Relaxed structures from a DFT study of a neutral Pb atom on Si's site in Cl-covered Si(001)-2×1

They can include metastable forms and reference structures, such as a clean host or a free molecule. Learned potentials proposed many of the starting structures, and made any amorphous part.

A slab (Cl16H32PbSi223), relaxed in r2SCAN+rVV10 with the first 64 atoms held:
272
Lattice="15.3748 0 0 0 15.3748 0 0 0 32.5" pbc="T T F"
H 1.133 1.922 6
H 2.711 1.922 6
H 4.977 1.922 6
H 6.554 1.922 6
H 8.82 1.922 6
H 10.398 1.922 6
H 12.664 1.922 6
H 14.242 1.922 6
H 1.133 5.766 6
H 2.711 5.766 6
H 4.977 5.766 6
H 6.554 5.766 6
H 8.82 5.766 6
H 10.398 5.766 6
H 12.664 5.766 6
H 14.242 5.766 6
H 1.133 9.609 6
H 2.711 9.609 6
H 4.977 9.609 6
H 6.554 9.609 6
H 8.82 9.609 6
H 10.398 9.609 6
H 12.664 9.609 6
H 14.242 9.609 6
H 1.133 13.453 6
H 2.711 13.453 6
H 4.977 13.453 6
H 6.554 13.453 6
H 8.82 13.453 6
H 10.398 13.453 6
H 12.664 13.453 6
H 14.242 13.453 6
Si 0 1.922 6.968
Si 3.844 1.922 6.968
Si 7.687 1.922 6.968
Si 11.531 1.922 6.968
Si 0 5.766 6.968
Si 3.844 5.766 6.968
Si 7.687 5.766 6.968
Si 11.531 5.766 6.968
Si 0 9.609 6.968
Si 3.844 9.609 6.968
Si 7.687 9.609 6.968
Si 11.531 9.609 6.968
Si 0 13.453 6.968
Si 3.844 13.453 6.968
Si 7.687 13.453 6.968
Si 11.531 13.453 6.968
Si 0 0 8.327
Si 3.844 0 8.327
Si 7.687 0 8.327
Si 11.531 0 8.327
Si 0 3.844 8.327
Si 3.844 3.844 8.327
Si 7.687 3.844 8.327
Si 11.531 3.844 8.327
Si 0 7.687 8.327
Si 3.844 7.687 8.327
Si 7.687 7.687 8.327
Si 11.531 7.687 8.327
Si 0 11.531 8.327
Si 3.844 11.531 8.327
Si 7.687 11.531 8.327
Si 11.531 11.531 8.327
Si 1.922 0 9.682
Si 5.766 0 9.687
Si 9.609 0 9.682
Si 13.453 0 9.687
Si 1.922 3.844 9.682
Si 5.766 3.844 9.687
Si 9.609 3.844 9.681
Si 13.453 3.844 9.687
Si 1.922 7.687 9.681
Si 5.766 7.687 9.687
Si 9.609 7.687 9.681
Si 13.453 7.687 9.687
Si 1.922 11.531 9.682
Si 5.766 11.531 9.687
Si 9.609 11.531 9.681
Si 13.453 11.531 9.687
Si 1.922 1.922 11.038
Si 5.766 1.922 11.048
Si 9.609 1.922 11.037
Si 13.452 1.923 11.047
Si 1.922 5.766 11.038
Si 5.766 5.766 11.048
Si 9.609 5.766 11.037
Si 13.452 5.766 11.048
Si 1.922 9.609 11.038
Si 5.766 9.609 11.048
Si 9.609 9.609 11.037
Si 13.452 9.609 11.048
Si 1.922 13.453 11.038
Si 5.766 13.452 11.048
Si 9.609 13.453 11.037
Si 13.452 13.452 11.047
Si 0.005 1.923 12.401
Si 3.839 1.923 12.401
Si 7.694 1.922 12.402
Si 11.524 1.923 12.401
Si 0.006 5.766 12.401
Si 3.838 5.766 12.402
Si 7.694 5.766 12.402
Si 11.524 5.766 12.401
Si 0.006 9.608 12.401
Si 3.838 9.609 12.402
Si 7.694 9.609 12.402
Si 11.524 9.609 12.401
Si 0.005 13.451 12.401
Si 3.839 13.453 12.402
Si 7.694 13.452 12.402
Si 11.524 13.452 12.401
Si 0.006 0 13.756
Si 3.837 0.001 13.76
Si 7.698 0 13.76
Si 11.521 0 13.758
Si 0.008 3.845 13.761
Si 3.835 3.845 13.761
Si 7.698 3.844 13.761
Si 11.521 3.845 13.761
Si 0.008 7.687 13.761
Si 3.835 7.688 13.761
Si 7.698 7.687 13.762
Si 11.521 7.688 13.761
Si 0.008 11.529 13.761
Si 3.835 11.531 13.761
Si 7.698 11.53 13.761
Si 11.521 11.531 13.761
Si 1.92 0 15.13
Si 5.769 0 15.101
Si 9.611 0 15.139
Si 13.451 0 15.097
Si 1.921 3.845 15.139
Si 5.767 3.845 15.1
Si 9.61 3.845 15.142
Si 13.451 3.846 15.101
Si 1.921 7.687 15.139
Si 5.767 7.687 15.101
Si 9.61 7.687 15.142
Si 13.451 7.687 15.101
Si 1.921 11.529 15.139
Si 5.767 11.53 15.1
Si 9.61 11.53 15.142
Si 13.451 11.528 15.101
Si 13.452 1.923 16.448
Si 13.452 13.452 16.448
Si 1.919 1.919 16.498
Si 5.769 1.923 16.451
Si 9.611 1.921 16.506
Si 1.921 5.767 16.508
Si 5.767 5.766 16.453
Si 9.61 5.767 16.511
Si 13.449 5.768 16.454
Si 1.921 9.607 16.508
Si 5.767 9.609 16.453
Si 9.61 9.608 16.511
Si 13.449 9.607 16.454
Si 1.919 13.456 16.498
Si 5.769 13.452 16.451
Si 9.611 13.453 16.507
Si 3.87 1.917 17.827
Si 7.662 1.924 17.84
Si 11.562 1.924 17.838
Si 15.345 1.919 17.831
Si 3.874 5.767 17.838
Si 7.658 5.766 17.842
Si 11.559 5.769 17.848
Si 15.343 5.767 17.838
Si 3.874 9.608 17.838
Si 7.658 9.609 17.842
Si 11.559 9.605 17.847
Si 15.343 9.608 17.838
Si 3.87 13.457 17.827
Si 7.662 13.451 17.84
Si 11.562 13.451 17.838
Si 15.345 13.456 17.831
Si 3.886 0 19.19
Si 7.645 0 19.197
Si 11.58 0 19.193
Si 15.331 0 19.193
Si 3.881 3.836 19.184
Si 7.652 3.845 19.203
Si 11.576 3.844 19.202
Si 15.332 3.84 19.189
Si 3.889 7.687 19.203
Si 7.644 7.688 19.204
Si 11.566 7.687 19.218
Si 15.326 7.687 19.199
Si 3.881 11.538 19.184
Si 7.652 11.53 19.203
Si 11.576 11.53 19.202
Si 15.332 11.535 19.189
Si 1.922 0 20.46
Si 9.615 0 20.457
Si 1.919 3.841 20.459
Si 9.617 3.853 20.481
Si 1.918 7.687 20.464
Si 9.596 7.688 20.492
Si 1.919 11.534 20.458
Si 9.617 11.521 20.481
Si 5.762 0 20.638
Si 13.455 0 20.643
Si 5.758 3.827 20.625
Si 13.461 3.838 20.64
Si 5.757 11.547 20.625
Si 13.461 11.537 20.64
Si 5.769 7.687 20.652
Si 13.452 7.687 20.655
Si 1.922 1.921 21.788
Si 9.615 1.918 21.79
Si 1.914 5.763 21.787
Si 9.6 5.772 21.831
Si 1.914 9.612 21.787
Si 9.6 9.604 21.831
Si 1.923 13.454 21.788
Si 9.615 13.457 21.79
Si 5.762 1.916 22.034
Si 13.457 1.92 22.037
Si 5.743 5.74 22.015
Si 13.462 5.754 22.036
Si 5.744 9.635 22.015
Si 13.462 9.621 22.036
Si 5.762 13.458 22.034
Si 13.457 13.455 22.037
Si 0.099 1.921 23.279
Si 3.746 1.921 23.278
Si 7.784 1.886 23.27
Si 11.441 1.918 23.279
Si 7.733 5.624 23.264
Si 0.099 5.766 23.29
Si 3.742 5.754 23.266
Si 11.458 5.754 23.296
Si 0.099 9.609 23.29
Si 3.742 9.62 23.266
Si 11.458 9.621 23.296
Si 7.733 9.75 23.265
Si 0.099 13.454 23.278
Si 3.746 13.454 23.279
Si 7.784 13.488 23.27
Si 11.441 13.456 23.279
Si 0.715 0 24.493
Si 3.131 0 24.493
Si 8.409 0 24.495
Si 10.823 0 24.496
Si 0.714 3.84 24.497
Si 3.13 3.841 24.495
Si 8.399 3.769 24.498
Si 10.817 3.83 24.503
Si 0.749 7.688 24.499
Si 3.162 7.687 24.47
Si 0.714 11.534 24.496
Si 3.129 11.533 24.495
Si 10.817 11.544 24.503
Si 8.4 11.606 24.498
Si 11.087 7.687 24.577
Pb 8.404 7.687 24.759
Cl 0.008 0 26.426
Cl 3.839 0 26.425
Cl 7.694 0 26.424
Cl 11.531 0 26.428
Cl 0 3.838 26.427
Cl 3.841 3.849 26.425
Cl 7.691 3.818 26.426
Cl 11.505 3.837 26.442
Cl 3.911 7.688 26.382
Cl 12.029 7.688 26.398
Cl 0 11.537 26.427
Cl 3.84 11.526 26.425
Cl 11.506 11.538 26.442
Cl 7.691 11.558 26.426
Cl 0.167 7.688 26.472
Cl 7.617 7.689 27.071

A slab (Cl16H32PbSi223), relaxed in r2SCAN+rVV10 with the first 64 atoms held:
272
Lattice="15.3748 0 0 0 15.3748 0 0 0 32.5" pbc="T T F"
H 1.133 1.922 6
H 2.711 1.922 6
H 4.977 1.922 6
H 6.554 1.922 6
H 8.82 1.922 6
H 10.398 1.922 6
H 12.664 1.922 6
H 14.242 1.922 6
H 1.133 5.766 6
H 2.711 5.766 6
H 4.977 5.766 6
H 6.554 5.766 6
H 8.82 5.766 6
H 10.398 5.766 6
H 12.664 5.766 6
H 14.242 5.766 6
H 1.133 9.609 6
H 2.711 9.609 6
H 4.977 9.609 6
H 6.554 9.609 6
H 8.82 9.609 6
H 10.398 9.609 6
H 12.664 9.609 6
H 14.242 9.609 6
H 1.133 13.453 6
H 2.711 13.453 6
H 4.977 13.453 6
H 6.554 13.453 6
H 8.82 13.453 6
H 10.398 13.453 6
H 12.664 13.453 6
H 14.242 13.453 6
Si 0 1.922 6.968
Si 3.844 1.922 6.968
Si 7.687 1.922 6.968
Si 11.531 1.922 6.968
Si 0 5.766 6.968
Si 3.844 5.766 6.968
Si 7.687 5.766 6.968
Si 11.531 5.766 6.968
Si 0 9.609 6.968
Si 3.844 9.609 6.968
Si 7.687 9.609 6.968
Si 11.531 9.609 6.968
Si 0 13.453 6.968
Si 3.844 13.453 6.968
Si 7.687 13.453 6.968
Si 11.531 13.453 6.968
Si 0 0 8.327
Si 3.844 0 8.327
Si 7.687 0 8.327
Si 11.531 0 8.327
Si 0 3.844 8.327
Si 3.844 3.844 8.327
Si 7.687 3.844 8.327
Si 11.531 3.844 8.327
Si 0 7.687 8.327
Si 3.844 7.687 8.327
Si 7.687 7.687 8.327
Si 11.531 7.687 8.327
Si 0 11.531 8.327
Si 3.844 11.531 8.327
Si 7.687 11.531 8.327
Si 11.531 11.531 8.327
Si 1.922 0 9.681
Si 5.766 0 9.687
Si 9.609 0 9.681
Si 13.453 0.001 9.687
Si 1.922 3.844 9.682
Si 5.766 3.844 9.687
Si 9.609 3.844 9.681
Si 13.453 3.844 9.687
Si 1.922 7.688 9.682
Si 5.766 7.687 9.687
Si 9.609 7.687 9.681
Si 13.453 7.688 9.687
Si 1.922 11.531 9.681
Si 5.766 11.531 9.687
Si 9.609 11.531 9.681
Si 13.453 11.531 9.687
Si 1.922 1.922 11.038
Si 5.766 1.922 11.048
Si 9.609 1.922 11.038
Si 13.453 1.922 11.049
Si 1.923 5.766 11.037
Si 5.766 5.766 11.048
Si 9.609 5.766 11.037
Si 13.452 5.766 11.048
Si 1.922 9.609 11.038
Si 5.766 9.609 11.048
Si 9.609 9.609 11.037
Si 13.453 9.609 11.048
Si 1.923 13.453 11.037
Si 5.766 13.453 11.048
Si 9.608 13.453 11.036
Si 13.451 13.453 11.046
Si 0.006 1.922 12.402
Si 3.839 1.922 12.402
Si 7.694 1.922 12.403
Si 11.524 1.922 12.402
Si 0.006 5.765 12.399
Si 3.838 5.766 12.402
Si 7.694 5.765 12.402
Si 11.524 5.766 12.401
Si 0.006 9.609 12.402
Si 3.839 9.609 12.402
Si 7.694 9.609 12.403
Si 11.524 9.609 12.402
Si 0.005 13.453 12.396
Si 3.839 13.453 12.402
Si 7.694 13.453 12.402
Si 11.523 13.453 12.4
Si 3.837 0.001 13.761
Si 7.698 -0.001 13.762
Si 11.519 0 13.759
Si 0.009 3.845 13.76
Si 3.835 3.845 13.761
Si 7.698 3.844 13.762
Si 11.52 3.845 13.761
Si 0.009 7.686 13.76
Si 3.835 7.687 13.761
Si 7.698 7.686 13.762
Si 11.52 7.687 13.761
Si 0.009 11.534 13.757
Si 3.837 11.531 13.761
Si 7.698 11.531 13.761
Si 11.519 11.532 13.759
Si 0.009 15.371 13.757
Si 5.768 0 15.103
Si 9.609 0 15.142
Si 1.921 3.845 15.138
Si 5.766 3.844 15.101
Si 9.609 3.845 15.143
Si 13.452 3.845 15.098
Si 1.921 7.686 15.138
Si 5.766 7.687 15.101
Si 9.609 7.686 15.143
Si 13.452 7.686 15.098
Si 1.921 11.535 15.135
Si 5.768 11.531 15.103
Si 9.609 11.531 15.142
Si 13.452 11.534 15.094
Si 1.921 15.371 15.135
Si 13.452 15.372 15.095
Si 13.451 1.92 16.442
Si 13.451 9.612 16.442
Si 13.454 13.453 16.448
Si 1.915 1.918 16.498
Si 5.768 1.923 16.453
Si 9.609 1.923 16.51
Si 1.92 5.766 16.508
Si 5.767 5.766 16.454
Si 9.609 5.766 16.513
Si 13.447 5.766 16.453
Si 1.915 9.613 16.498
Si 5.768 9.608 16.453
Si 9.609 9.608 16.51
Si 1.931 13.453 16.507
Si 5.772 13.453 16.456
Si 9.611 13.453 16.51
Si 3.865 1.914 17.825
Si 7.659 1.926 17.845
Si 11.565 1.923 17.835
Si 15.339 1.92 17.831
Si 3.873 5.765 17.839
Si 7.657 5.766 17.845
Si 11.559 5.766 17.848
Si 15.341 5.766 17.836
Si 3.865 9.617 17.825
Si 7.659 9.605 17.844
Si 11.565 9.608 17.835
Si 15.339 9.611 17.831
Si 3.883 13.453 17.846
Si 7.663 13.453 17.847
Si 11.564 13.453 17.839
Si 15.351 13.453 17.829
Si 3.897 0.005 19.202
Si 7.653 0.004 19.204
Si 11.583 0.004 19.194
Si 3.872 3.83 19.183
Si 7.647 3.847 19.209
Si 11.57 3.838 19.203
Si 15.316 3.84 19.191
Si 3.872 7.701 19.183
Si 7.647 7.685 19.209
Si 11.57 7.693 19.203
Si 15.316 7.691 19.191
Si 3.897 11.526 19.202
Si 7.653 11.527 19.204
Si 11.583 11.527 19.194
Si 15.339 11.534 19.188
Si 15.339 15.372 19.188
Si 1.927 0 20.461
Si 9.622 0.011 20.468
Si 1.905 3.838 20.454
Si 9.612 3.848 20.483
Si 1.905 7.693 20.454
Si 9.612 7.683 20.483
Si 1.927 11.531 20.461
Si 9.622 11.52 20.468
Si 5.746 3.82 20.627
Si 5.746 7.711 20.627
Si 13.466 11.535 20.634
Si 13.466 15.371 20.634
Si 5.777 0.009 20.655
Si 13.447 3.847 20.653
Si 13.447 7.684 20.653
Si 5.777 11.522 20.655
Si 1.923 1.922 21.788
Si 9.624 1.927 21.813
Si 1.842 5.766 21.77
Si 9.631 5.766 21.804
Si 1.923 9.609 21.789
Si 9.624 9.605 21.813
Si 1.932 13.453 21.79
Si 9.63 13.453 21.778
Si 5.589 5.766 21.941
Si 13.471 1.912 22.027
Si 13.471 9.619 22.028
Si 5.77 13.453 22.034
Si 13.468 13.453 22.029
Si 5.783 1.928 22.065
Si 13.433 5.766 22.061
Si 5.783 9.603 22.065
Si 3.653 5.766 23.234
Si 7.799 13.453 23.249
Si 0.102 1.919 23.284
Si 3.749 1.92 23.276
Si 7.81 1.878 23.319
Si 11.47 1.906 23.28
Si 0.065 5.766 23.303
Si 11.422 5.766 23.303
Si 0.102 9.612 23.284
Si 3.75 9.611 23.276
Si 11.47 9.625 23.28
Si 7.81 9.653 23.319
Si 0.106 13.453 23.276
Si 3.756 13.453 23.283
Si 11.454 13.453 23.272
Pb 7.623 5.766 23.556
Si 3.135 0.001 24.495
Si 0.713 3.84 24.505
Si 3.126 3.843 24.475
Si 10.908 3.809 24.533
Si 0.713 7.692 24.505
Si 3.126 7.688 24.475
Si 10.907 7.722 24.533
Si 0.719 11.534 24.495
Si 3.135 11.53 24.496
Si 10.836 11.542 24.494
Si 8.421 11.58 24.488
Si 8.421 15.326 24.488
Si 0.719 15.372 24.495
Si 10.836 15.364 24.494
Si 8.518 3.62 24.719
Si 8.518 7.911 24.719
Cl 3.841 0.01 26.429
Cl 11.742 3.831 26.415
Cl 3.905 3.877 26.382
Cl 3.905 7.654 26.382
Cl 11.742 7.7 26.415
Cl 0.01 11.537 26.427
Cl 3.842 11.521 26.429
Cl 11.534 11.54 26.431
Cl 7.698 11.619 26.415
Cl 7.698 15.287 26.415
Cl 0.01 15.369 26.427
Cl 11.534 15.366 26.431
Cl 0.059 3.832 26.456
Cl 0.06 7.699 26.456
Cl 7.962 3.5 26.694
Cl 7.962 8.031 26.694

A slab (Cl16H32PbSi223), relaxed in r2SCAN+rVV10 with the first 64 atoms held:
272
Lattice="15.3748 0 0 0 15.3748 0 0 0 32.5" pbc="T T F"
H 1.133 1.922 6
H 2.711 1.922 6
H 4.977 1.922 6
H 6.554 1.922 6
H 8.82 1.922 6
H 10.398 1.922 6
H 12.664 1.922 6
H 14.242 1.922 6
H 1.133 5.766 6
H 2.711 5.766 6
H 4.977 5.766 6
H 6.554 5.766 6
H 8.82 5.766 6
H 10.398 5.766 6
H 12.664 5.766 6
H 14.242 5.766 6
H 1.133 9.609 6
H 2.711 9.609 6
H 4.977 9.609 6
H 6.554 9.609 6
H 8.82 9.609 6
H 10.398 9.609 6
H 12.664 9.609 6
H 14.242 9.609 6
H 1.133 13.453 6
H 2.711 13.453 6
H 4.977 13.453 6
H 6.554 13.453 6
H 8.82 13.453 6
H 10.398 13.453 6
H 12.664 13.453 6
H 14.242 13.453 6
Si 0 1.922 6.968
Si 3.844 1.922 6.968
Si 7.687 1.922 6.968
Si 11.531 1.922 6.968
Si 0 5.766 6.968
Si 3.844 5.766 6.968
Si 7.687 5.766 6.968
Si 11.531 5.766 6.968
Si 0 9.609 6.968
Si 3.844 9.609 6.968
Si 7.687 9.609 6.968
Si 11.531 9.609 6.968
Si 0 13.453 6.968
Si 3.844 13.453 6.968
Si 7.687 13.453 6.968
Si 11.531 13.453 6.968
Si 0 0 8.327
Si 3.844 0 8.327
Si 7.687 0 8.327
Si 11.531 0 8.327
Si 0 3.844 8.327
Si 3.844 3.844 8.327
Si 7.687 3.844 8.327
Si 11.531 3.844 8.327
Si 0 7.687 8.327
Si 3.844 7.687 8.327
Si 7.687 7.687 8.327
Si 11.531 7.687 8.327
Si 0 11.531 8.327
Si 3.844 11.531 8.327
Si 7.687 11.531 8.327
Si 11.531 11.531 8.327
Si 1.922 0 9.682
Si 5.766 0.001 9.687
Si 9.609 0 9.682
Si 13.453 0.002 9.685
Si 1.922 3.844 9.682
Si 5.766 3.844 9.687
Si 9.609 3.844 9.682
Si 13.453 3.844 9.687
Si 1.922 7.687 9.682
Si 5.766 7.687 9.687
Si 9.609 7.687 9.682
Si 13.453 7.687 9.687
Si 1.922 11.531 9.682
Si 5.766 11.531 9.687
Si 9.609 11.531 9.682
Si 13.453 11.529 9.685
Si 1.922 1.922 11.039
Si 5.766 1.922 11.048
Si 9.609 1.922 11.039
Si 13.453 1.923 11.049
Si 1.922 5.766 11.038
Si 5.766 5.766 11.049
Si 9.609 5.766 11.038
Si 13.453 5.766 11.047
Si 1.922 9.609 11.039
Si 5.766 9.609 11.048
Si 9.609 9.609 11.039
Si 13.453 9.608 11.048
Si 1.922 13.453 11.037
Si 5.766 13.453 11.046
Si 9.609 13.453 11.037
Si 13.453 13.453 11.04
Si 0.006 1.922 12.403
Si 3.838 1.922 12.403
Si 7.693 1.922 12.403
Si 11.525 1.923 12.403
Si 0.005 5.765 12.402
Si 3.838 5.766 12.403
Si 7.693 5.765 12.403
Si 11.526 5.766 12.402
Si 0.006 9.608 12.403
Si 3.838 9.609 12.403
Si 7.693 9.609 12.403
Si 11.525 9.609 12.403
Si 0.001 13.453 12.395
Si 3.838 13.453 12.4
Si 7.693 13.453 12.4
Si 11.53 13.453 12.395
Si 3.835 0 13.76
Si 7.696 -0.001 13.76
Si 0.009 3.845 13.762
Si 3.835 3.844 13.762
Si 7.697 3.844 13.763
Si 11.522 3.846 13.762
Si 0.009 7.686 13.762
Si 3.834 7.688 13.762
Si 7.697 7.687 13.762
Si 11.522 7.686 13.762
Si 0.005 11.534 13.756
Si 3.835 11.532 13.76
Si 7.696 11.532 13.76
Si 11.526 11.535 13.756
Si 0.005 15.371 13.756
Si 11.526 15.372 13.756
Si 5.766 -0.001 15.103
Si 13.453 0.001 15.102
Si 1.922 3.845 15.141
Si 5.766 3.843 15.103
Si 9.609 3.845 15.141
Si 13.453 3.845 15.103
Si 1.922 7.686 15.141
Si 5.766 7.688 15.103
Si 9.609 7.686 15.141
Si 13.453 7.686 15.103
Si 1.917 11.538 15.131
Si 5.766 11.532 15.103
Si 9.614 11.538 15.131
Si 13.453 11.53 15.102
Si 1.917 15.368 15.131
Si 9.614 15.368 15.131
Si 1.912 1.912 16.494
Si 5.766 1.921 16.454
Si 9.62 1.912 16.494
Si 13.453 1.924 16.455
Si 1.924 5.766 16.514
Si 5.766 5.766 16.455
Si 9.607 5.766 16.514
Si 13.453 5.766 16.458
Si 1.911 9.619 16.494
Si 5.766 9.61 16.454
Si 9.62 9.619 16.494
Si 13.453 9.607 16.455
Si 1.926 13.453 16.507
Si 5.766 13.453 16.459
Si 9.606 13.453 16.507
Si 13.453 13.453 16.452
Si 3.856 1.908 17.822
Si 7.675 1.908 17.822
Si 11.56 1.924 17.841
Si 15.346 1.924 17.841
Si 3.877 5.765 17.847
Si 7.654 5.766 17.847
Si 11.559 5.765 17.845
Si 15.347 5.766 17.845
Si 3.856 9.623 17.822
Si 7.675 9.623 17.822
Si 11.56 9.607 17.841
Si 15.346 9.607 17.841
Si 3.874 13.453 17.848
Si 7.658 13.453 17.848
Si 11.557 13.453 17.835
Si 15.349 13.453 17.835
Si 3.888 0.003 19.207
Si 7.643 0.003 19.207
Si 11.571 -0.001 19.195
Si 15.335 -0.001 19.194
Si 3.865 3.82 19.18
Si 7.666 3.82 19.18
Si 11.571 3.845 19.207
Si 15.335 3.845 19.207
Si 3.865 7.711 19.18
Si 7.666 7.711 19.18
Si 11.571 7.686 19.207
Si 15.335 7.686 19.207
Si 3.888 11.528 19.207
Si 7.643 11.529 19.207
Si 11.571 11.532 19.194
Si 15.335 11.533 19.194
Si 1.92 0.004 20.472
Si 9.611 0.004 20.472
Si 1.921 3.847 20.489
Si 9.61 3.847 20.489
Si 1.921 7.684 20.489
Si 9.61 7.684 20.489
Si 1.92 11.527 20.472
Si 9.611 11.527 20.472
Si 5.766 3.692 20.555
Si 5.766 7.839 20.555
Si 13.453 11.54 20.632
Si 13.453 15.366 20.632
Si 13.453 3.844 20.65
Si 13.453 7.687 20.65
Si 5.766 11.545 20.664
Si 5.766 15.361 20.664
Si 1.914 1.923 21.809
Si 9.617 1.923 21.809
Si 1.881 5.766 21.833
Si 9.65 5.766 21.833
Si 1.914 9.608 21.809
Si 9.617 9.608 21.809
Si 1.92 13.453 21.793
Si 9.611 13.453 21.794
Si 13.453 1.906 22.021
Si 13.453 5.766 22.049
Si 13.453 9.625 22.021
Si 5.766 13.453 22.048
Si 13.453 13.453 22.033
Si 5.766 1.89 22.065
Pb 5.766 5.766 22.131
Si 5.766 9.641 22.065
Si 0.073 1.908 23.282
Si 3.733 1.933 23.306
Si 7.799 1.933 23.306
Si 11.458 1.908 23.282
Si 0.06 5.766 23.314
Si 11.471 5.766 23.314
Si 0.073 9.623 23.282
Si 3.733 9.598 23.306
Si 7.799 9.598 23.306
Si 11.458 9.623 23.282
Si 0.093 13.453 23.279
Si 3.744 13.453 23.283
Si 7.787 13.453 23.283
Si 11.439 13.453 23.279
Si 3.558 5.766 23.463
Si 7.974 5.765 23.463
Si 0.631 3.817 24.531
Si 10.9 3.817 24.531
Si 0.632 7.714 24.531
Si 10.9 7.714 24.531
Si 0.705 11.537 24.499
Si 3.122 11.535 24.5
Si 8.409 11.535 24.501
Si 10.826 11.537 24.499
Si 0.705 15.369 24.499
Si 3.122 15.371 24.5
Si 8.409 15.371 24.5
Si 10.826 15.369 24.499
Si 3.034 3.794 24.591
Si 8.497 3.794 24.591
Si 3.034 7.737 24.591
Si 8.497 7.737 24.591
Cl 0 11.539 26.433
Cl 3.826 11.55 26.435
Cl 7.705 11.549 26.435
Cl 11.532 11.539 26.433
Cl -0.001 15.367 26.432
Cl 3.826 15.357 26.435
Cl 7.705 15.356 26.435
Cl 11.532 15.367 26.433
Cl 3.736 3.768 26.525
Cl 7.796 3.768 26.525
Cl 11.64 3.821 26.45
Cl 15.267 3.821 26.45
Cl 11.639 7.711 26.451
Cl 15.267 7.711 26.45
Cl 3.737 7.763 26.525
Cl 7.795 7.763 26.525
